Relaxed structures from a DFT study of interstitial O at the Σ3 (111)[1-10] symmetric tilt grain boundary in CsCl-type RhAl

They can include metastable forms and reference structures, such as a clean host or a free molecule. Learned potentials proposed many of the starting structures, and made any amorphous part.

A periodic cell (Al56ORh56), relaxed in r2SCAN with the first 20 atoms held:
113
Lattice="8.4246 0 0 4.2123 7.2959 0 0 0 24.8671" pbc="T T T"
Rh 2.106 1.216 0
Rh 6.318 1.216 0
Rh 4.212 4.864 0
Rh 8.425 4.864 0
Al 0 0 1.223
Al 4.212 0 1.223
Al 2.106 3.648 1.223
Al 6.318 3.648 1.223
Rh 4.212 2.432 1.934
Rh 8.425 2.432 1.934
Rh 6.318 6.08 1.934
Rh 10.531 6.08 1.934
Rh 4.212 2.432 22.933
Rh 8.425 2.432 22.933
Rh 6.318 6.08 22.933
Rh 10.531 6.08 22.933
Al 0 0 23.644
Al 4.212 0 23.644
Al 2.106 3.648 23.644
Al 6.318 3.648 23.644
Al 2.106 1.216 2.704
Al 6.318 1.216 2.704
Al 4.212 4.864 2.703
Al 8.424 4.864 2.704
Rh 0.001 -0.001 3.669
Rh 4.212 0 3.669
Rh 2.107 3.647 3.669
Rh 6.318 3.648 3.668
Al 4.213 2.431 4.471
Al 8.423 2.432 4.467
Al 6.319 6.079 4.471
Al 10.53 6.079 4.469
Rh 2.107 1.214 5.343
Rh 6.316 1.214 5.34
Rh 4.213 4.862 5.342
Rh 8.424 4.864 5.34
Al 2.105 3.646 6.2
Al 6.318 3.646 6.203
Al 4.211 7.295 6.2
Al 8.424 7.294 6.203
Rh 8.416 2.434 7.039
Rh 10.528 6.078 7.048
Rh 4.215 2.427 7.053
Rh 6.321 6.074 7.053
Al 2.108 1.211 7.928
Al 6.319 1.214 7.934
Al 4.202 4.866 7.917
Al 8.424 4.859 7.934
Rh 8.431 0.015 8.717
Rh 6.314 3.646 8.745
Rh 10.517 3.628 8.717
Rh 8.429 7.289 8.735
Al 4.206 2.423 9.708
Al 8.45 2.413 9.677
Al 6.319 6.082 9.708
Al 10.541 6.069 9.683
Rh 4.163 4.887 10.38
Rh 2.095 1.218 10.457
Rh 6.319 1.199 10.47
Rh 8.435 4.866 10.471
Al 2.109 3.642 11.205
Al 6.471 3.555 11.168
Al 4.214 7.288 11.205
Al 8.445 7.28 11.202
Rh 4.03 2.184 12.434
Rh 8.475 2.403 12.434
O 5.421 4.165 12.436
Rh 10.56 6.061 12.433
Rh 6.442 6.355 12.432
Al 2.108 3.641 13.662
Al 6.473 3.551 13.699
Al 4.214 7.287 13.662
Al 8.445 7.279 13.665
Rh 2.094 1.216 14.41
Rh 6.318 1.197 14.397
Rh 8.434 4.865 14.396
Rh 4.162 4.886 14.485
Al 4.206 2.422 15.159
Al 8.45 2.411 15.19
Al 6.318 6.082 15.16
Al 10.54 6.068 15.184
Rh 6.314 3.645 16.122
Rh 8.429 7.288 16.132
Rh 8.431 0.013 16.15
Rh 10.517 3.627 16.15
Al 2.108 1.21 16.939
Al 6.319 1.212 16.933
Al 4.201 4.865 16.95
Al 8.423 4.858 16.933
Rh 4.215 2.426 17.814
Rh 8.415 2.433 17.827
Rh 6.321 6.074 17.814
Rh 10.528 6.077 17.819
Al 2.104 3.645 18.667
Al 6.317 3.645 18.664
Al 4.211 7.294 18.667
Al 8.423 7.293 18.663
Rh 2.106 1.214 19.524
Rh 6.316 1.214 19.527
Rh 4.213 4.861 19.525
Rh 8.424 4.864 19.527
Al 4.212 2.43 20.397
Al 8.423 2.431 20.4
Al 6.319 6.078 20.397
Al 10.53 6.078 20.398
Rh 2.107 3.647 21.198
Rh 6.317 3.647 21.198
Rh 4.212 7.295 21.198
Rh 8.424 7.295 21.198
Al 2.107 1.215 22.163
Al 6.318 1.216 22.163
Al 4.212 4.863 22.164
Al 8.424 4.864 22.163

A periodic cell (Al56ORh56), relaxed in r2SCAN with the first 20 atoms held:
113
Lattice="8.4246 0 0 4.2123 7.2959 0 0 0 24.8671" pbc="T T T"
Rh 2.106 1.216 0
Rh 6.318 1.216 0
Rh 4.212 4.864 0
Rh 8.425 4.864 0
Al 0 0 1.223
Al 4.212 0 1.223
Al 2.106 3.648 1.223
Al 6.318 3.648 1.223
Rh 4.212 2.432 1.934
Rh 8.425 2.432 1.934
Rh 6.318 6.08 1.934
Rh 10.531 6.08 1.934
Rh 4.212 2.432 22.933
Rh 8.425 2.432 22.933
Rh 6.318 6.08 22.933
Rh 10.531 6.08 22.933
Al 0 0 23.644
Al 4.212 0 23.644
Al 2.106 3.648 23.644
Al 6.318 3.648 23.644
Al 2.106 1.204 2.702
Al 6.319 1.204 2.702
Al 4.212 4.851 2.703
Al 8.424 4.852 2.702
Rh 2.104 3.618 3.667
Rh 6.321 3.619 3.667
Rh 4.212 7.27 3.667
Rh 8.425 7.27 3.665
Al 4.213 2.396 4.462
Al 8.425 2.396 4.468
Al 6.317 6.042 4.465
Al 10.532 6.041 4.465
Rh 2.107 1.169 5.341
Rh 6.319 1.169 5.34
Rh 4.213 4.809 5.332
Rh 8.425 4.815 5.335
Al 2.107 3.589 6.203
Al 6.319 3.589 6.203
Al 4.213 7.233 6.194
Al 8.425 7.231 6.189
Rh 4.213 2.363 7.044
Rh 6.31 6.001 7.034
Rh 10.541 6 7.033
Rh 8.425 2.366 7.051
Al 2.109 1.133 7.923
Al 6.318 1.133 7.92
Al 4.213 4.797 7.932
Al 8.425 4.779 7.907
Rh 2.115 3.567 8.748
Rh 6.311 3.567 8.748
Rh 4.213 7.198 8.703
Rh 8.426 7.168 8.687
Al 4.212 2.388 9.601
Al 8.425 2.328 9.69
Al 6.307 5.99 9.682
Al 10.544 5.987 9.682
Rh 2.014 1.109 10.425
Rh 6.412 1.103 10.418
Rh 8.425 4.74 10.438
Rh 4.214 4.796 10.509
O 4.232 1.488 11.17
Al 2.084 3.594 11.234
Al 6.342 3.593 11.234
Al 8.423 6.999 11.196
Al 4.213 7.221 11.203
Rh 10.518 6.118 12.448
Rh 8.423 2.486 12.471
Rh 6.329 6.12 12.45
Rh 4.212 2.824 12.789
Al 4.212 0.121 13.682
Al 8.423 0.111 13.67
Al 6.34 3.772 13.694
Al 10.507 3.772 13.694
Rh 2.111 1.31 14.401
Rh 6.311 1.31 14.402
Rh 8.424 4.956 14.405
Rh 4.211 5.007 14.462
Al 4.211 2.533 15.248
Al 8.424 2.513 15.17
Al 6.314 6.184 15.174
Al 10.532 6.184 15.173
Rh 4.212 0.074 16.143
Rh 8.424 0.092 16.148
Rh 6.328 3.732 16.152
Rh 10.519 3.732 16.152
Al 2.102 1.29 16.938
Al 6.321 1.29 16.939
Al 8.424 4.936 16.946
Al 4.212 4.947 16.956
Rh 4.212 2.497 17.825
Rh 8.424 2.494 17.822
Rh 6.321 6.146 17.821
Rh 10.527 6.146 17.822
Al 4.212 0.054 18.673
Al 8.424 0.057 18.671
Al 6.321 3.703 18.674
Al 10.528 3.703 18.674
Rh 2.108 1.261 19.527
Rh 6.316 1.261 19.527
Rh 4.212 4.91 19.529
Rh 8.424 4.909 19.527
Al 4.212 2.466 20.407
Al 8.424 2.466 20.401
Al 6.319 6.115 20.402
Al 10.53 6.115 20.402
Rh 4.212 0.024 21.201
Rh 8.424 0.026 21.2
Rh 6.319 3.674 21.2
Rh 10.53 3.674 21.2
Al 2.106 1.228 22.166
Al 6.318 1.228 22.166
Al 4.212 4.876 22.168
Al 8.425 4.875 22.166

A periodic cell (Al56ORh56), relaxed in r2SCAN with the first 20 atoms held:
113
Lattice="8.4246 0 0 4.2123 7.2959 0 0 0 24.8671" pbc="T T T"
Rh 2.106 1.216 0
Rh 6.318 1.216 0
Rh 4.212 4.864 0
Rh 8.425 4.864 0
Al 0 0 1.223
Al 4.212 0 1.223
Al 2.106 3.648 1.223
Al 6.318 3.648 1.223
Rh 4.212 2.432 1.934
Rh 8.425 2.432 1.934
Rh 6.318 6.08 1.934
Rh 10.531 6.08 1.934
Rh 4.212 2.432 22.933
Rh 8.425 2.432 22.933
Rh 6.318 6.08 22.933
Rh 10.531 6.08 22.933
Al 0 0 23.644
Al 4.212 0 23.644
Al 2.106 3.648 23.644
Al 6.318 3.648 23.644
Al 2.112 1.216 2.71
Al 6.322 1.212 2.719
Al 4.213 4.856 2.708
Al 8.431 4.859 2.709
Rh 2.115 3.64 3.667
Rh 6.325 3.635 3.671
Rh 4.221 7.286 3.665
Rh 8.438 7.29 3.671
Al 4.226 2.417 4.487
Al 8.437 2.42 4.477
Al 6.335 6.067 4.462
Al 10.541 6.067 4.486
Rh 2.128 1.221 5.336
Rh 4.212 4.834 5.34
Rh 8.454 4.843 5.334
Rh 6.333 1.198 5.366
Al 2.124 3.629 6.228
Al 6.344 3.627 6.207
Al 4.232 7.273 6.168
Al 8.447 7.27 6.215
Rh 6.362 6.056 6.97
Rh 4.247 2.393 7.095
Rh 8.442 2.396 7.067
Rh 10.549 6.068 7.096
Al 2.155 1.203 7.934
Al 4.212 4.8 7.925
Al 8.435 4.833 7.926
Al 6.351 1.198 8.069
Rh 4.407 7.14 8.603
Rh 6.306 3.694 8.712
Rh 2.117 3.607 8.776
Rh 8.43 7.248 8.751
Al 8.411 2.443 9.709
Al 6.321 6.037 9.698
O 7.259 0.987 9.786
Al 4.293 2.358 9.825
Al 10.475 6.039 9.755
Rh 2.078 1.194 10.501
Rh 8.402 4.794 10.51
Rh 4.17 4.876 10.499
Al 8.339 0.031 11.141
Al 6.266 3.674 11.187
Al 8.285 7.158 11.187
Al 2.1 3.6 11.255
Rh 5.997 1.23 11.531
Rh 6.276 6.08 12.447
Rh 8.453 2.486 12.526
Rh 10.512 5.911 12.495
Rh 4.019 2.615 12.639
Al 8.384 0.021 13.624
Al 4.22 0.076 13.626
Al 6.272 3.663 13.649
Al 10.442 3.678 13.705
Rh 2.068 1.227 14.4
Rh 6.296 1.247 14.378
Rh 4.174 4.907 14.42
Rh 8.373 4.908 14.393
Al 4.173 2.465 15.199
Al 8.388 2.459 15.176
Al 6.279 6.109 15.151
Al 10.495 6.108 15.164
Rh 4.185 0.025 16.117
Rh 8.39 0.027 16.122
Rh 6.29 3.672 16.129
Rh 10.491 3.672 16.149
Al 2.076 1.233 16.927
Al 6.291 1.238 16.931
Al 4.185 4.89 16.934
Al 8.392 4.889 16.927
Rh 8.399 2.449 17.812
Rh 4.186 2.451 17.811
Rh 6.295 6.101 17.806
Rh 10.505 6.099 17.809
Al 4.191 0.017 18.656
Al 8.403 0.017 18.656
Al 6.298 3.664 18.66
Al 10.508 3.664 18.67
Rh 2.09 1.229 19.518
Rh 6.3 1.23 19.518
Rh 4.196 4.879 19.518
Rh 8.406 4.879 19.517
Al 4.2 2.442 20.397
Al 8.411 2.442 20.395
Al 6.305 6.091 20.394
Al 10.518 6.091 20.394
Rh 4.202 0.007 21.194
Rh 8.415 0.008 21.194
Rh 6.309 3.656 21.195
Rh 10.521 3.656 21.196
Al 2.102 1.219 22.161
Al 6.314 1.22 22.162
Al 4.208 4.868 22.162
Al 8.42 4.868 22.161

A periodic cell (Al56ORh56), relaxed in r2SCAN with the first 20 atoms held:
113
Lattice="8.4246 0 0 4.2123 7.2959 0 0 0 24.8671" pbc="T T T"
Rh 2.106 1.216 0
Rh 6.318 1.216 0
Rh 4.212 4.864 0
Rh 8.425 4.864 0
Al 0 0 1.223
Al 4.212 0 1.223
Al 2.106 3.648 1.223
Al 6.318 3.648 1.223
Rh 4.212 2.432 1.934
Rh 8.425 2.432 1.934
Rh 6.318 6.08 1.934
Rh 10.531 6.08 1.934
Rh 4.212 2.432 22.933
Rh 8.425 2.432 22.933
Rh 6.318 6.08 22.933
Rh 10.531 6.08 22.933
Al 0 0 23.644
Al 4.212 0 23.644
Al 2.106 3.648 23.644
Al 6.318 3.648 23.644
Al 2.106 1.222 2.717
Al 6.32 1.224 2.709
Al 4.217 4.87 2.709
Al 8.421 4.868 2.707
Rh 4.208 0.012 3.672
Rh 8.431 0.015 3.673
Rh 6.322 3.659 3.668
Rh 10.53 3.662 3.666
Al 4.213 2.449 4.474
Al 8.425 2.447 4.488
Al 6.317 6.098 4.485
Al 10.534 6.1 4.463
Rh 6.322 1.249 5.334
Rh 4.235 4.883 5.337
Rh 8.407 4.881 5.345
Rh 2.104 1.236 5.366
Al 4.216 0.032 6.208
Al 8.422 0.034 6.225
Al 6.32 3.669 6.227
Al 10.528 3.674 6.165
Rh 10.546 6.134 6.976
Rh 8.433 2.45 7.104
Rh 4.203 2.463 7.059
Rh 6.31 6.126 7.096
Al 6.31 1.232 7.928
Al 4.236 4.911 7.933
Al 8.378 4.891 7.929
Al 2.117 1.249 8.052
Rh 10.503 3.896 8.597
Rh 8.467 7.254 8.713
Rh 8.406 0.028 8.784
Rh 6.298 3.669 8.777
O 2.428 2.143 9.737
Al 4.246 2.413 9.696
Al 10.487 6.089 9.702
Al 8.35 2.39 9.776
Al 6.303 6.145 9.806
Rh 6.237 1.215 10.517
Rh 4.178 4.832 10.5
Rh 8.416 4.806 10.51
Al 2.098 3.526 11.136
Al 8.401 7.229 11.194
Al 12.397 7.197 11.217
Al 6.272 3.654 11.259
Rh 1.897 0.895 11.398
Rh 4.239 2.401 12.514
Rh 8.268 2.482 12.506
Rh 10.486 6.024 12.454
Rh 6.37 5.833 12.633
Al 2.092 3.595 13.621
Al 4.273 7.248 13.639
Al 6.288 3.548 13.703
Al 8.412 7.229 13.654
Rh 6.322 1.137 14.391
Rh 2.111 1.168 14.353
Rh 4.194 4.811 14.399
Rh 8.431 4.796 14.419
Al 4.207 2.373 15.17
Al 8.424 2.375 15.164
Al 6.32 6.019 15.195
Al 10.527 6.019 15.153
Rh 2.105 3.593 16.118
Rh 6.312 3.59 16.147
Rh 4.215 7.249 16.118
Rh 8.423 7.249 16.127
Al 2.105 1.173 16.92
Al 6.317 1.167 16.926
Al 4.206 4.818 16.927
Al 8.427 4.816 16.933
Rh 4.208 2.392 17.809
Rh 8.423 2.391 17.807
Rh 6.317 6.04 17.809
Rh 10.531 6.041 17.804
Al 2.105 3.614 18.654
Al 6.316 3.614 18.668
Al 4.212 7.264 18.656
Al 8.423 7.264 18.659
Rh 2.104 1.189 19.516
Rh 6.318 1.188 19.516
Rh 4.211 4.839 19.517
Rh 8.425 4.838 19.518
Al 4.211 2.412 20.394
Al 8.425 2.412 20.394
Al 6.317 6.061 20.396
Al 10.53 6.06 20.394
Rh 2.106 3.633 21.193
Rh 6.318 3.634 21.195
Rh 4.211 7.281 21.194
Rh 8.424 7.281 21.194
Al 2.106 1.21 22.16
Al 6.318 1.21 22.161
Al 4.212 4.858 22.161
Al 8.425 4.857 22.162

A slab (Al56ORh56), relaxed in r2SCAN with the first 20 atoms held:
113
Lattice="8.4246 0 0 4.2123 7.2959 0 0 0 36.31" pbc="T T F"
Rh 4.208 2.438 16.63
Rh 8.42 2.438 16.63
Rh 6.314 6.086 16.63
Rh 10.526 6.086 16.63
Al 4.208 0.006 17.323
Al 8.421 0.006 17.323
Al 6.314 3.654 17.323
Al 10.527 3.654 17.323
Rh 2.102 1.222 18.542
Rh 6.314 1.222 18.542
Rh 4.208 4.87 18.542
Rh 8.42 4.87 18.542
Al 4.208 0.006 19.759
Al 8.421 0.006 19.759
Al 6.314 3.654 19.759
Al 10.527 3.654 19.759
Rh 4.208 2.438 20.448
Rh 8.42 2.438 20.448
Rh 6.314 6.086 20.448
Rh 10.526 6.086 20.448
Rh 4.208 2.437 6.5
Rh 8.42 2.437 6.5
Rh 6.314 6.085 6.5
Rh 10.526 6.085 6.5
Al 4.208 0.006 7.134
Al 8.42 0.006 7.134
Al 6.314 3.654 7.134
Al 10.526 3.654 7.134
Rh 2.102 1.222 8.091
Rh 6.314 1.222 8.092
Rh 4.208 4.87 8.092
Rh 8.42 4.87 8.092
Al 4.208 2.438 8.888
Al 8.42 2.438 8.888
Al 6.314 6.086 8.888
Al 10.526 6.086 8.888
Rh 4.208 0.006 9.799
Rh 8.42 0.006 9.799
Rh 6.314 3.654 9.799
Rh 10.526 3.654 9.799
Al 2.102 1.221 10.591
Al 6.314 1.221 10.591
Al 4.208 4.869 10.591
Al 8.42 4.869 10.591
Rh 4.208 2.438 11.499
Rh 8.42 2.438 11.499
Rh 6.314 6.086 11.499
Rh 10.526 6.086 11.499
Al 4.208 0.005 12.32
Al 8.42 0.005 12.32
Al 6.314 3.653 12.32
Al 10.526 3.653 12.32
Rh 2.102 1.222 13.198
Rh 6.314 1.222 13.199
Rh 4.208 4.87 13.199
Rh 8.42 4.87 13.198
Al 4.208 2.437 14.073
Al 8.42 2.437 14.073
Al 6.314 6.085 14.073
Al 10.526 6.085 14.073
Rh 4.208 0.005 14.877
Rh 8.42 0.005 14.877
Rh 6.314 3.653 14.877
Rh 10.526 3.653 14.877
Al 2.102 1.222 15.833
Al 6.314 1.222 15.833
Al 4.208 4.87 15.834
Al 8.42 4.869 15.834
Al 2.103 1.222 21.247
Al 6.312 1.223 21.246
Al 4.208 4.868 21.25
Al 8.42 4.869 21.25
Rh 4.209 0.005 22.201
Rh 8.42 0.005 22.196
Rh 6.311 3.652 22.204
Rh 10.529 3.652 22.202
Al 4.208 2.439 23.032
Al 8.42 2.439 23
Al 6.315 6.083 23.01
Al 10.525 6.083 23.009
Rh 2.1 1.218 23.871
Rh 6.317 1.222 23.87
Rh 4.208 4.873 23.876
Rh 8.42 4.864 23.878
Al 8.422 0.002 24.74
Al 4.206 0.005 24.754
Al 6.306 3.652 24.78
Al 10.533 3.657 24.766
Rh 4.202 2.439 25.587
Rh 8.426 2.436 25.567
Rh 6.312 6.077 25.578
Rh 10.531 6.089 25.577
Al 2.127 1.229 26.474
Al 6.291 1.235 26.46
Al 4.203 4.854 26.503
Al 8.411 4.868 26.476
Rh 0.014 0.017 27.23
Rh 10.531 3.65 27.288
Rh 6.277 3.65 27.314
Rh 8.418 7.295 27.256
Al 8.399 2.421 28.157
Al 10.5 6.068 28.233
Al 6.304 6.099 28.257
Rh 6.332 1.155 28.921
Rh 2.143 1.263 28.972
Rh 8.381 4.871 28.973
Rh 4.16 5.081 28.988
Al 4.283 2.537 29.07
Al 8.456 0.165 29.791
Al 10.238 3.583 29.831
Al 8.414 7.219 29.8
Al 6.595 3.53 29.961
O 4.9 3.629 30.424

A slab (Al56ORh56), relaxed in r2SCAN with the first 20 atoms held:
113
Lattice="8.4246 0 0 4.2123 7.2959 0 0 0 36.31" pbc="T T F"
Rh 4.208 2.438 16.63
Rh 8.42 2.438 16.63
Rh 6.314 6.086 16.63
Rh 10.526 6.086 16.63
Al 4.208 0.006 17.323
Al 8.421 0.006 17.323
Al 6.314 3.654 17.323
Al 10.527 3.654 17.323
Rh 2.102 1.222 18.542
Rh 6.314 1.222 18.542
Rh 4.208 4.87 18.542
Rh 8.42 4.87 18.542
Al 4.208 0.006 19.759
Al 8.421 0.006 19.759
Al 6.314 3.654 19.759
Al 10.527 3.654 19.759
Rh 4.208 2.438 20.448
Rh 8.42 2.438 20.448
Rh 6.314 6.086 20.448
Rh 10.526 6.086 20.448
Rh 4.207 2.437 6.5
Rh 8.419 2.437 6.5
Rh 6.313 6.085 6.5
Rh 10.525 6.085 6.5
Al 4.207 0.006 7.134
Al 8.419 0.006 7.134
Al 6.313 3.654 7.134
Al 10.526 3.654 7.134
Rh 2.101 1.222 8.092
Rh 6.313 1.222 8.092
Rh 4.207 4.87 8.091
Rh 8.419 4.87 8.091
Al 4.207 2.438 8.887
Al 8.419 2.438 8.887
Al 6.313 6.086 8.887
Al 10.526 6.086 8.887
Rh 4.207 0.005 9.799
Rh 8.419 0.005 9.799
Rh 6.313 3.653 9.799
Rh 10.526 3.653 9.799
Al 2.101 1.221 10.591
Al 6.313 1.221 10.591
Al 4.207 4.869 10.591
Al 8.42 4.869 10.591
Rh 4.207 2.438 11.499
Rh 8.42 2.438 11.499
Rh 6.314 6.085 11.499
Rh 10.526 6.085 11.499
Al 4.207 0.005 12.32
Al 8.42 0.005 12.32
Al 6.314 3.652 12.32
Al 10.526 3.652 12.32
Rh 2.101 1.221 13.198
Rh 6.314 1.222 13.198
Rh 4.207 4.869 13.198
Rh 8.42 4.869 13.198
Al 4.207 2.437 14.073
Al 8.42 2.437 14.073
Al 6.314 6.085 14.073
Al 10.526 6.085 14.073
Rh 4.208 0.005 14.877
Rh 8.42 0.005 14.877
Rh 6.314 3.653 14.877
Rh 10.526 3.653 14.877
Al 2.102 1.222 15.833
Al 6.314 1.221 15.833
Al 4.208 4.87 15.833
Al 8.42 4.87 15.833
Al 2.102 1.222 21.248
Al 6.313 1.222 21.245
Al 4.209 4.869 21.245
Al 8.42 4.87 21.245
Rh 4.207 0.006 22.205
Rh 8.42 0.005 22.202
Rh 6.315 3.652 22.202
Rh 10.527 3.654 22.202
Al 4.207 2.435 23.011
Al 8.421 2.437 23.012
Al 6.316 6.087 23.011
Al 10.526 6.086 23.007
Rh 2.103 1.221 23.882
Rh 6.31 1.217 23.879
Rh 4.21 4.868 23.879
Rh 8.422 4.875 23.878
Al 8.423 0.009 24.75
Al 10.525 3.648 24.749
Al 6.315 3.653 24.746
Al 4.205 0.006 24.775
Rh 4.204 2.433 25.592
Rh 8.418 2.438 25.583
Rh 6.315 6.09 25.592
Rh 10.532 6.082 25.59
Al 2.101 1.221 26.505
Al 6.31 1.223 26.465
Al 4.21 4.868 26.469
Al 8.416 4.872 26.464
Rh 6.314 3.653 27.249
Rh 4.192 0.014 27.313
Rh 8.427 0.012 27.26
Rh 10.524 3.643 27.258
Al 10.514 6.093 28.244
Al 4.194 2.43 28.286
Al 8.406 2.445 28.301
Al 6.314 6.103 28.29
Rh 6.31 1.232 28.946
Rh 8.41 4.867 28.944
Rh 4.203 4.872 28.955
Rh 2.021 1.272 29.054
Al 6.299 3.66 29.797
Al 10.51 3.771 29.8
Al 12.519 7.255 29.801
Al 8.588 7.205 29.973
O 3.052 0.658 30.739

A slab (Al56ORh56), relaxed in r2SCAN with the first 20 atoms held:
113
Lattice="8.4246 0 0 4.2123 7.2959 0 0 0 36.31" pbc="T T F"
Rh 4.208 2.438 16.63
Rh 8.42 2.438 16.63
Rh 6.314 6.086 16.63
Rh 10.526 6.086 16.63
Al 4.208 0.006 17.323
Al 8.421 0.006 17.323
Al 6.314 3.654 17.323
Al 10.527 3.654 17.323
Rh 2.102 1.222 18.542
Rh 6.314 1.222 18.542
Rh 4.208 4.87 18.542
Rh 8.42 4.87 18.542
Al 4.208 0.006 19.759
Al 8.421 0.006 19.759
Al 6.314 3.654 19.759
Al 10.527 3.654 19.759
Rh 4.208 2.438 20.448
Rh 8.42 2.438 20.448
Rh 6.314 6.086 20.448
Rh 10.526 6.086 20.448
Rh 4.208 2.438 6.501
Rh 8.42 2.438 6.501
Rh 6.314 6.085 6.501
Rh 10.526 6.085 6.501
Al 4.208 0.006 7.135
Al 8.42 0.006 7.135
Al 6.314 3.654 7.135
Al 10.526 3.654 7.135
Rh 2.102 1.222 8.092
Rh 6.314 1.222 8.092
Rh 4.208 4.87 8.093
Rh 8.42 4.87 8.093
Al 4.208 2.438 8.888
Al 8.42 2.438 8.888
Al 6.314 6.086 8.888
Al 10.526 6.086 8.888
Rh 4.208 0.006 9.8
Rh 8.42 0.006 9.8
Rh 6.314 3.654 9.8
Rh 10.526 3.654 9.8
Al 2.102 1.221 10.591
Al 6.314 1.221 10.591
Al 4.208 4.869 10.591
Al 8.42 4.869 10.591
Rh 4.208 2.438 11.5
Rh 8.42 2.438 11.5
Rh 6.314 6.086 11.5
Rh 10.526 6.086 11.5
Al 4.208 0.005 12.32
Al 8.42 0.005 12.32
Al 6.314 3.653 12.32
Al 10.526 3.653 12.32
Rh 2.102 1.222 13.199
Rh 6.314 1.222 13.199
Rh 4.208 4.87 13.199
Rh 8.42 4.87 13.199
Al 4.208 2.437 14.073
Al 8.42 2.437 14.073
Al 6.314 6.085 14.073
Al 10.526 6.085 14.073
Rh 4.208 0.005 14.877
Rh 8.42 0.005 14.877
Rh 6.314 3.653 14.877
Rh 10.526 3.653 14.877
Al 2.102 1.222 15.833
Al 6.314 1.222 15.833
Al 4.208 4.87 15.833
Al 8.42 4.869 15.833
Al 2.102 1.221 21.245
Al 6.314 1.222 21.245
Al 4.208 4.87 21.248
Al 8.419 4.87 21.245
Rh 4.209 0.004 22.202
Rh 8.42 0.006 22.202
Rh 6.313 3.654 22.205
Rh 10.526 3.653 22.202
Al 4.209 2.439 23.011
Al 8.419 2.438 23.007
Al 6.313 6.083 23.011
Al 10.526 6.085 23.012
Rh 2.103 1.22 23.878
Rh 6.315 1.227 23.878
Rh 4.209 4.869 23.882
Rh 8.416 4.865 23.879
Al 4.208 0.005 24.746
Al 8.418 0 24.748
Al 10.529 3.657 24.749
Al 6.311 3.654 24.775
Rh 4.208 2.442 25.592
Rh 8.425 2.434 25.59
Rh 6.31 6.081 25.592
Rh 10.523 6.086 25.583
Al 2.103 1.22 26.468
Al 6.309 1.224 26.464
Al 4.206 4.869 26.505
Al 8.415 4.871 26.465
Rh 4.207 0.005 27.248
Rh 6.297 3.662 27.313
Rh 10.532 3.66 27.259
Rh 12.629 7.292 27.258
Al 8.407 2.445 28.244
Al 4.207 2.455 28.289
Al 6.298 6.077 28.286
Al 10.511 6.092 28.301
Rh 6.303 1.219 28.943
Rh 8.414 4.88 28.945
Rh 2.096 1.224 28.954
Rh 4.125 4.92 29.053
Al 4.192 0.013 29.796
Al 8.403 0.122 29.799
Al 10.413 3.608 29.799
Al 6.481 3.556 29.973
O 5.154 4.3 30.739

A slab (Al56ORh56), relaxed in r2SCAN with the first 20 atoms held:
113
Lattice="8.4246 0 0 4.2123 7.2959 0 0 0 36.31" pbc="T T F"
Rh 4.208 2.438 16.63
Rh 8.42 2.438 16.63
Rh 6.314 6.086 16.63
Rh 10.526 6.086 16.63
Al 4.208 0.006 17.323
Al 8.421 0.006 17.323
Al 6.314 3.654 17.323
Al 10.527 3.654 17.323
Rh 2.102 1.222 18.542
Rh 6.314 1.222 18.542
Rh 4.208 4.87 18.542
Rh 8.42 4.87 18.542
Al 4.208 0.006 19.759
Al 8.421 0.006 19.759
Al 6.314 3.654 19.759
Al 10.527 3.654 19.759
Rh 4.208 2.438 20.448
Rh 8.42 2.438 20.448
Rh 6.314 6.086 20.448
Rh 10.526 6.086 20.448
O 5.673 4.025 5.718
Rh 8.553 2.36 6.465
Rh 4.217 2.634 6.488
Rh 6.146 5.975 6.487
Rh 10.477 6.111 6.523
Al 4.126 0.051 7.052
Al 6.499 3.543 7.191
Al 10.517 3.68 7.164
Al 12.603 7.294 7.167
Rh 2.127 1.204 8.052
Rh 6.295 1.216 8.084
Rh 8.414 4.885 8.083
Rh 4.184 4.881 8.15
Al 4.2 2.431 8.88
Al 8.428 2.43 8.88
Al 6.314 6.092 8.88
Al 10.524 6.084 8.904
Rh 4.206 0.004 9.789
Rh 8.421 0.009 9.802
Rh 10.521 3.648 9.801
Rh 6.314 3.652 9.795
Al 2.102 1.219 10.579
Al 6.31 1.224 10.59
Al 4.207 4.868 10.614
Al 8.414 4.868 10.591
Rh 4.207 2.437 11.498
Rh 8.421 2.435 11.496
Rh 6.313 6.085 11.499
Rh 10.522 6.087 11.499
Al 4.206 0.005 12.315
Al 8.419 0.006 12.323
Al 6.315 3.651 12.319
Al 10.524 3.652 12.323
Rh 2.102 1.221 13.195
Rh 6.313 1.222 13.199
Rh 4.205 4.87 13.203
Rh 8.419 4.869 13.199
Al 4.207 2.436 14.073
Al 8.42 2.437 14.073
Al 6.314 6.086 14.073
Al 10.525 6.085 14.075
Rh 4.208 0.005 14.876
Rh 8.42 0.006 14.878
Rh 6.313 3.654 14.877
Rh 10.526 3.652 14.878
Al 2.102 1.221 15.833
Al 6.314 1.222 15.834
Al 4.208 4.87 15.837
Al 8.42 4.87 15.834
Al 2.102 1.222 21.247
Al 6.314 1.222 21.247
Al 4.208 4.87 21.247
Al 8.42 4.87 21.247
Rh 4.208 0.006 22.202
Rh 8.42 0.005 22.201
Rh 6.314 3.653 22.202
Rh 10.526 3.654 22.202
Al 4.208 2.438 23.013
Al 8.42 2.438 23.013
Al 6.314 6.086 23.013
Al 10.526 6.085 23.013
Rh 2.102 1.222 23.878
Rh 6.314 1.222 23.878
Rh 4.208 4.87 23.878
Rh 8.42 4.87 23.878
Al 4.208 0.006 24.753
Al 8.42 0.006 24.753
Al 6.314 3.654 24.753
Al 10.526 3.654 24.753
Rh 4.208 2.438 25.588
Rh 8.42 2.438 25.588
Rh 6.314 6.086 25.588
Rh 10.526 6.086 25.588
Al 2.102 1.222 26.476
Al 6.314 1.222 26.476
Al 4.208 4.87 26.476
Al 8.42 4.87 26.476
Rh 4.208 0.007 27.26
Rh 8.42 0.007 27.26
Rh 6.314 3.655 27.26
Rh 10.526 3.655 27.26
Al 4.208 2.439 28.317
Al 8.42 2.439 28.317
Al 6.314 6.087 28.317
Al 10.526 6.087 28.317
Rh 2.102 1.223 28.96
Rh 6.314 1.223 28.96
Rh 4.208 4.871 28.96
Rh 8.42 4.871 28.96
Al 4.208 0.006 29.818
Al 8.42 0.006 29.818
Al 6.314 3.654 29.818
Al 10.526 3.654 29.818
